Relaxed surfaces of HfZr5C6 (C2/m)

Miller indices refer to the conventional cell with roughly a = 5.8 Å, b = 10.0 Å, c = 5.8 Å, beta = 109.5°. A slab's termination, or an adsorbate's site, needn't be the most stable one. Unless it was free, the lattice is the bulk crystal's, which may come from another functional.

A (131) slab (24 C, 4 Hf and 20 Zr atoms), relaxed in RPBE:
48
Lattice="7.4686 0 0 2.9906 8.9635 0 0 0 22.1058" pbc="T T F"
C 5.23 0.76 7.52
C 8.201 2.245 7.522
C 3.747 3.729 7.519
C 6.718 5.213 7.517
C 9.709 6.721 7.529
C 5.23 8.216 7.518
Zr 7.464 0.002 7.599
Zr 2.989 1.496 7.604
Hf 5.974 2.987 7.629
Zr 8.96 4.48 7.599
Zr 4.483 5.971 7.598
Zr 7.472 7.468 7.6
Zr 5.227 0.744 9.891
C 2.986 1.493 9.874
Zr 0.748 2.239 9.892
C 5.975 2.987 9.864
Zr 3.732 3.735 9.892
C 8.966 4.491 9.862
Zr 6.721 5.23 9.89
C 4.472 5.979 9.862
Hf 9.71 6.722 9.886
C 7.48 7.465 9.861
Zr 5.23 8.216 9.887
C 10.455 8.953 9.863
Zr 7.467 -0.001 12.219
C 5.216 0.75 12.245
Hf 2.986 1.493 12.22
C 0.756 2.236 12.244
Zr 5.975 2.985 12.216
C 3.73 3.724 12.244
Zr 1.496 4.481 12.214
C 6.721 5.228 12.242
Zr 4.479 5.976 12.214
C 2.242 6.722 12.232
Zr 7.469 7.471 12.215
C 5.232 8.226 12.243
Zr 5.225 0.747 14.506
Zr 8.214 2.245 14.508
Zr 3.736 3.735 14.506
Hf 6.722 5.228 14.477
Zr 9.707 6.719 14.501
Zr 5.233 8.213 14.506
C 2.987 1.494 14.577
C 5.978 3.002 14.589
C 8.95 4.486 14.587
C 4.495 5.97 14.584
C 7.466 7.455 14.586
C 10.457 8.962 14.588

A (131) slab with H added as an adsorbate (24 C, 1 H, 4 Hf and 20 Zr atoms), relaxed in RPBE with the first 24 atoms held:
49
Lattice="7.4686 0 0 2.9906 8.9635 0 0 0 22.1058" pbc="T T F"
Zr 7.464 0.002 6.349
C 5.23 0.76 6.27
C 8.201 2.245 6.272
C 3.747 3.729 6.269
Zr 8.96 4.48 6.349
C 6.718 5.213 6.267
Zr 4.483 5.971 6.348
C 9.709 6.721 6.279
C 5.23 8.216 6.268
Zr 2.989 1.496 6.354
Hf 5.974 2.987 6.379
Zr 7.472 7.468 6.35
Zr 5.227 0.744 8.641
C 2.986 1.493 8.624
Zr 0.748 2.239 8.642
C 5.975 2.987 8.614
Zr 3.732 3.735 8.642
C 8.966 4.491 8.612
Zr 6.721 5.23 8.64
C 4.472 5.979 8.612
Hf 9.71 6.722 8.636
C 7.48 7.465 8.611
Zr 5.23 8.216 8.637
C 10.455 8.953 8.613
Zr 1.495 4.48 10.949
Zr -0.001 0 10.98
C 5.221 0.749 11.009
Hf 2.983 1.497 10.963
C 0.757 2.235 11.007
Zr 5.972 2.989 10.96
C 3.731 3.724 10.992
C 6.719 5.227 10.989
Zr 4.481 5.972 10.959
C 9.709 6.725 10.997
Zr 7.473 7.466 10.957
C 5.228 8.226 11.006
Zr 5.18 0.767 13.244
Zr 8.223 2.289 13.245
Hf 6.715 5.225 13.222
Zr 9.693 6.673 13.24
Zr 5.271 8.192 13.242
C 2.992 1.497 13.331
C 5.974 3.006 13.343
Zr 3.739 3.738 13.251
C 8.945 4.484 13.333
C 4.493 5.962 13.337
C 7.454 7.449 13.336
C 10.451 8.959 13.385
H 0.087 0.056 14.511

A (131) slab with OH added as an adsorbate (24 C, 1 H, 4 Hf, 1 O and 20 Zr atoms), relaxed in RPBE with the first 24 atoms held:
50
Lattice="7.4686 0 0 2.9906 8.9635 0 0 0 22.1058" pbc="T T F"
Zr 7.464 0.002 6.349
C 5.23 0.76 6.27
C 8.201 2.245 6.272
C 3.747 3.729 6.269
Zr 8.96 4.48 6.349
C 6.718 5.213 6.267
Zr 4.483 5.971 6.348
C 9.709 6.721 6.279
C 5.23 8.216 6.268
Zr 2.989 1.496 6.354
Hf 5.974 2.987 6.379
Zr 7.472 7.468 6.35
Zr 5.227 0.744 8.641
C 2.986 1.493 8.624
Zr 0.748 2.239 8.642
C 5.975 2.987 8.614
Zr 3.732 3.735 8.642
C 8.966 4.491 8.612
Zr 6.721 5.23 8.64
C 4.472 5.979 8.612
Hf 9.71 6.722 8.636
C 7.48 7.465 8.611
Zr 5.23 8.216 8.637
C 10.455 8.953 8.613
C 6.723 5.231 10.94
C 5.217 0.75 10.986
Hf 2.987 1.494 10.971
C 0.753 2.241 10.997
Zr 5.979 3.009 10.992
C 3.739 3.726 10.994
Zr 8.94 4.49 10.988
Zr 4.505 5.966 10.988
C 9.703 6.72 10.983
Zr 7.465 7.443 10.993
C 5.235 8.221 10.996
Zr 10.455 8.961 10.968
C 0.007 0.001 13.312
Zr 5.224 0.747 13.255
C 2.98 1.495 13.3
Zr 0.745 2.236 13.267
C 5.976 2.964 13.319
Zr 3.716 3.733 13.267
C 1.528 4.467 13.31
C 4.449 5.992 13.307
Zr 2.26 6.72 13.258
C 7.471 7.496 13.326
Zr 5.231 8.221 13.263
Hf 6.721 5.224 13.553
O 6.715 5.209 15.55
H 6.894 5.866 16.232

A (131) slab with OH added as an adsorbate (24 C, 1 H, 4 Hf, 1 O and 20 Zr atoms), relaxed in RPBE with the first 24 atoms held:
50
Lattice="7.4686 0 0 2.9906 8.9635 0 0 0 22.1058" pbc="T T F"
Zr 7.464 0.002 6.349
C 5.23 0.76 6.27
C 8.201 2.245 6.272
C 3.747 3.729 6.269
Zr 8.96 4.48 6.349
C 6.718 5.213 6.267
Zr 4.483 5.971 6.348
C 9.709 6.721 6.279
C 5.23 8.216 6.268
Zr 2.989 1.496 6.354
Hf 5.974 2.987 6.379
Zr 7.472 7.468 6.35
Zr 5.227 0.744 8.641
C 2.986 1.493 8.624
Zr 0.748 2.239 8.642
C 5.975 2.987 8.614
Zr 3.732 3.735 8.642
C 8.966 4.491 8.612
Zr 6.721 5.23 8.64
C 4.472 5.979 8.612
Hf 9.71 6.722 8.636
C 7.48 7.465 8.611
Zr 5.23 8.216 8.637
C 10.455 8.953 8.613
C 5.22 0.748 10.943
Zr 7.44 0.009 10.993
Hf 3.008 1.484 10.992
C 0.748 2.234 10.997
Zr 5.97 2.959 10.992
C 3.734 3.718 10.996
Zr 1.495 4.48 10.964
C 6.722 5.228 10.981
Zr 4.48 5.978 10.964
C 9.709 6.727 10.986
Zr 7.474 7.498 10.992
C 5.241 8.228 10.995
Hf 6.722 5.228 13.222
C 2.959 1.508 13.303
Zr 0.764 2.247 13.268
C 5.989 3.041 13.317
Zr 3.739 3.742 13.265
C 8.962 4.484 13.311
C 4.489 5.968 13.308
Zr 2.238 6.71 13.259
C 7.463 7.412 13.317
Zr 5.217 8.211 13.266
C 3.028 8.943 13.321
Zr 5.226 0.746 13.59
O 5.249 0.739 15.587
H 5.737 0.499 16.382

A (131) slab with OH added as an adsorbate (24 C, 1 H, 4 Hf, 1 O and 20 Zr atoms), relaxed in RPBE with the first 24 atoms held:
50
Lattice="7.4686 0 0 2.9906 8.9635 0 0 0 22.1058" pbc="T T F"
Zr 7.464 0.002 6.349
C 5.23 0.76 6.27
C 8.201 2.245 6.272
C 3.747 3.729 6.269
Zr 8.96 4.48 6.349
C 6.718 5.213 6.267
Zr 4.483 5.971 6.348
C 9.709 6.721 6.279
C 5.23 8.216 6.268
Zr 2.989 1.496 6.354
Hf 5.974 2.987 6.379
Zr 7.472 7.468 6.35
Zr 5.227 0.744 8.641
C 2.986 1.493 8.624
Zr 0.748 2.239 8.642
C 5.975 2.987 8.614
Zr 3.732 3.735 8.642
C 8.966 4.491 8.612
Zr 6.721 5.23 8.64
C 4.472 5.979 8.612
Hf 9.71 6.722 8.636
C 7.48 7.465 8.611
Zr 5.23 8.216 8.637
C 10.455 8.953 8.613
Zr 1.496 4.481 10.948
Zr 7.466 0.001 10.992
C 5.213 0.743 11.004
Hf 2.992 1.478 10.982
C 8.207 2.235 10.988
Zr 5.972 2.972 10.976
C 3.732 3.736 10.98
C 6.719 5.215 10.979
Zr 4.482 5.991 10.976
C 2.259 6.723 10.978
Zr 7.463 7.488 10.986
C 5.236 8.231 11.003
C 2.923 1.611 13.213
Zr 3.727 3.739 13.246
Hf 6.728 5.211 13.215
Zr 2.246 6.706 13.246
C 7.542 7.316 13.231
Zr 8.215 2.253 13.256
C 5.959 2.976 13.335
C 8.953 4.477 13.317
C 4.52 5.989 13.335
Zr 5.186 0.733 13.398
Zr 5.265 8.24 13.397
C 10.456 8.96 13.357
O 6.736 8.94 15.069
H 7.144 8.125 15.413

A (10-1) slab (24 C, 4 Hf and 20 Zr atoms), relaxed in RPBE:
48
Lattice="6.6802 0 0 0 10.0181 0 0 0 22.1092" pbc="T T F"
C 0.001 0 7.526
C 3.339 0 7.51
C 3.35 3.351 7.518
C 6.67 3.351 7.516
C 3.35 6.667 7.518
C 6.67 6.667 7.516
Zr 1.668 1.672 7.599
Zr 5.011 1.673 7.598
Zr 1.67 5.009 7.604
Hf 5.009 5.009 7.629
Zr 1.668 8.346 7.599
Zr 5.011 8.345 7.598
Zr 3.341 0 9.888
Hf 6.679 0 9.888
C 1.663 1.663 9.862
C 5.017 1.662 9.864
Zr 0.001 3.34 9.893
Zr 3.338 3.337 9.894
C 1.67 5.009 9.879
C 5.01 5.009 9.867
Zr 0.001 6.678 9.893
Zr 3.338 6.681 9.894
C 1.663 8.355 9.862
C 5.017 8.356 9.864
C 0 0 12.231
C 3.34 0 12.243
Zr 1.668 1.669 12.216
Zr 5.011 1.672 12.215
C 0.007 3.346 12.247
C 3.333 3.347 12.245
Hf 1.671 5.009 12.221
Zr 5.009 5.009 12.221
C 0.007 6.672 12.247
C 3.333 6.671 12.245
Zr 1.668 8.349 12.216
Zr 5.011 8.346 12.215
Hf 3.34 0 14.48
Zr 6.679 0 14.506
Zr 0.001 3.337 14.51
Zr 3.339 3.336 14.511
Zr 0.001 6.681 14.51
Zr 3.339 6.682 14.511
C 1.68 1.658 14.593
C 5 1.658 14.591
C 1.669 5.009 14.583
C 5.011 5.009 14.599
C 1.68 8.36 14.593
C 5 8.36 14.591

A (10-1) slab with H added as an adsorbate (24 C, 1 H, 4 Hf and 20 Zr atoms), relaxed in RPBE with the first 24 atoms held:
49
Lattice="6.6802 0 0 0 10.0181 0 0 0 22.1092" pbc="T T F"
C 0.001 0 6.276
C 3.339 0 6.26
Zr 1.668 1.672 6.349
Zr 5.011 1.673 6.348
C 3.35 3.351 6.268
C 6.67 3.351 6.266
C 3.35 6.667 6.268
C 6.67 6.667 6.266
Zr 1.668 8.346 6.349
Zr 5.011 8.345 6.348
Zr 1.67 5.009 6.354
Hf 5.009 5.009 6.379
Zr 3.341 0 8.638
Hf 6.679 0 8.638
C 1.663 1.663 8.612
C 5.017 1.662 8.614
Zr 0.001 3.34 8.643
Zr 3.338 3.337 8.644
C 1.67 5.009 8.629
C 5.01 5.009 8.617
Zr 0.001 6.678 8.643
Zr 3.338 6.681 8.644
C 1.663 8.355 8.612
C 5.017 8.356 8.614
C 0.001 0 10.981
C 3.338 0 10.993
Zr 1.668 1.659 10.952
Zr 5.011 1.668 10.962
C 0.004 3.349 11.011
C 3.336 3.349 11.008
Hf 1.67 5.009 10.97
Zr 5.009 5.009 10.98
C 0.004 6.669 11.011
C 3.336 6.669 11.008
Zr 5.011 8.35 10.962
Zr 1.668 8.359 10.952
Hf 3.344 0 13.225
Zr 0.031 3.302 13.245
Zr 3.31 3.302 13.246
Zr 0.031 6.716 13.245
Zr 3.31 6.717 13.246
Zr 6.675 0 13.251
C 1.68 1.66 13.339
C 5.001 1.651 13.341
C 1.671 5.009 13.334
C 1.68 8.359 13.339
C 5.001 8.367 13.341
C 5.014 5.009 13.395
H 4.969 5.009 14.525

A (10-1) slab with OH added as an adsorbate (24 C, 1 H, 4 Hf, 1 O and 20 Zr atoms), relaxed in RPBE with the first 24 atoms held:
50
Lattice="6.6802 0 0 0 10.0181 0 0 0 22.1092" pbc="T T F"
C 0.001 0 6.276
C 3.339 0 6.26
Zr 1.668 1.672 6.349
Zr 5.011 1.673 6.348
C 3.35 3.351 6.268
C 6.67 3.351 6.266
C 3.35 6.667 6.268
C 6.67 6.667 6.266
Zr 1.668 8.346 6.349
Zr 5.011 8.345 6.348
Zr 1.67 5.009 6.354
Hf 5.009 5.009 6.379
Zr 3.341 0 8.638
Hf 6.679 0 8.638
C 1.663 1.663 8.612
C 5.017 1.662 8.614
Zr 0.001 3.34 8.643
Zr 3.338 3.337 8.644
C 1.67 5.009 8.629
C 5.01 5.009 8.617
Zr 0.001 6.678 8.643
Zr 3.338 6.681 8.644
C 1.663 8.355 8.612
C 5.017 8.356 8.614
C 3.342 0.001 10.938
C -0.001 0 10.993
Zr 1.685 1.65 10.987
Zr 4.992 1.652 10.987
C 3.333 3.34 11
C 0.006 3.35 10.986
Hf 1.666 5.01 10.971
Zr 5.013 5.009 10.971
C 0.008 6.668 10.986
C 3.333 6.679 11
Zr 1.685 8.367 10.986
Zr 4.992 8.365 10.987
Zr 6.679 -0.001 13.266
C 1.647 1.691 13.315
C 5.028 1.686 13.324
Zr 0.001 3.327 13.255
Zr 3.336 3.346 13.267
C 1.682 5.01 13.315
C 5 5.01 13.33
Zr 0 6.691 13.256
Zr 3.339 6.673 13.269
C 1.654 8.335 13.318
C 5.035 8.329 13.317
Hf 3.337 0 13.558
O 3.318 10.013 15.554
H 3.934 0.271 16.242

A (10-1) slab with OH added as an adsorbate (24 C, 1 H, 4 Hf, 1 O and 20 Zr atoms), relaxed in RPBE with the first 24 atoms held:
50
Lattice="6.6802 0 0 0 10.0181 0 0 0 22.1092" pbc="T T F"
C 0.001 0 6.276
C 3.339 0 6.26
Zr 1.668 1.672 6.349
Zr 5.011 1.673 6.348
C 3.35 3.351 6.268
C 6.67 3.351 6.266
C 3.35 6.667 6.268
C 6.67 6.667 6.266
Zr 1.668 8.346 6.349
Zr 5.011 8.345 6.348
Zr 1.67 5.009 6.354
Hf 5.009 5.009 6.379
Zr 3.341 0 8.638
Hf 6.679 0 8.638
C 1.663 1.663 8.612
C 5.017 1.662 8.614
Zr 0.001 3.34 8.643
Zr 3.338 3.337 8.644
C 1.67 5.009 8.629
C 5.01 5.009 8.617
Zr 0.001 6.678 8.643
Zr 3.338 6.681 8.644
C 1.663 8.355 8.612
C 5.017 8.356 8.614
C 0.004 3.344 10.943
C 6.679 0.006 10.986
Zr 1.65 1.689 10.988
Zr 5.031 1.693 10.987
C 3.331 3.346 11.008
Hf 1.655 4.992 10.989
Zr 5.028 4.989 10.992
C 0.007 6.664 11.002
C 3.332 6.674 10.983
Zr 1.672 8.349 10.966
Zr 5.008 8.346 10.965
C 3.34 10.012 10.981
Hf 3.339 0.007 13.224
C 1.705 1.628 13.316
C 4.971 1.629 13.321
Zr 3.336 3.334 13.273
C 1.688 5.029 13.308
C 4.978 5.036 13.324
Zr 0 6.686 13.267
Zr 3.338 6.67 13.256
C 1.665 8.357 13.326
C 5.007 8.356 13.323
Zr 6.679 10.01 13.263
Zr 0 3.336 13.595
O 6.664 3.317 15.589
H 6.192 3.071 16.392

A (10-1) slab with OH added as an adsorbate (24 C, 1 H, 4 Hf, 1 O and 20 Zr atoms), relaxed in RPBE with the first 24 atoms held:
50
Lattice="6.6802 0 0 0 10.0181 0 0 0 22.1092" pbc="T T F"
C 0.001 0 6.276
C 3.339 0 6.26
Zr 1.668 1.672 6.349
Zr 5.011 1.673 6.348
C 3.35 3.351 6.268
C 6.67 3.351 6.266
C 3.35 6.667 6.268
C 6.67 6.667 6.266
Zr 1.668 8.346 6.349
Zr 5.011 8.345 6.348
Zr 1.67 5.009 6.354
Hf 5.009 5.009 6.379
Zr 3.341 0 8.638
Hf 6.679 0 8.638
C 1.663 1.663 8.612
C 5.017 1.662 8.614
Zr 0.001 3.34 8.643
Zr 3.338 3.337 8.644
C 1.67 5.009 8.629
C 5.01 5.009 8.617
Zr 0.001 6.678 8.643
Zr 3.338 6.681 8.644
C 1.663 8.355 8.612
C 5.017 8.356 8.614
Zr 1.668 8.349 10.946
Zr 1.667 1.688 10.986
Zr 5.011 1.694 10.991
C 0.006 3.345 11.014
C 3.333 3.346 11.012
Hf 1.671 4.994 10.982
Zr 5.009 4.991 10.995
C 3.341 6.673 10.981
C 6.679 6.674 10.983
Zr 5.012 8.345 10.957
C 3.349 10.014 10.981
C 6.672 10.015 10.969
C 1.68 1.501 13.237
C 1.67 5.142 13.218
Zr 0.007 6.686 13.248
Zr 3.333 6.687 13.249
Zr 0.001 10.003 13.24
Hf 3.341 10.002 13.214
C 1.679 8.349 13.314
C 5 8.355 13.315
C 4.999 1.678 13.358
Zr 0.039 3.346 13.409
Zr 3.299 3.344 13.41
C 5.011 4.983 13.357
O 1.666 3.311 15.074
H 1.669 2.397 15.411
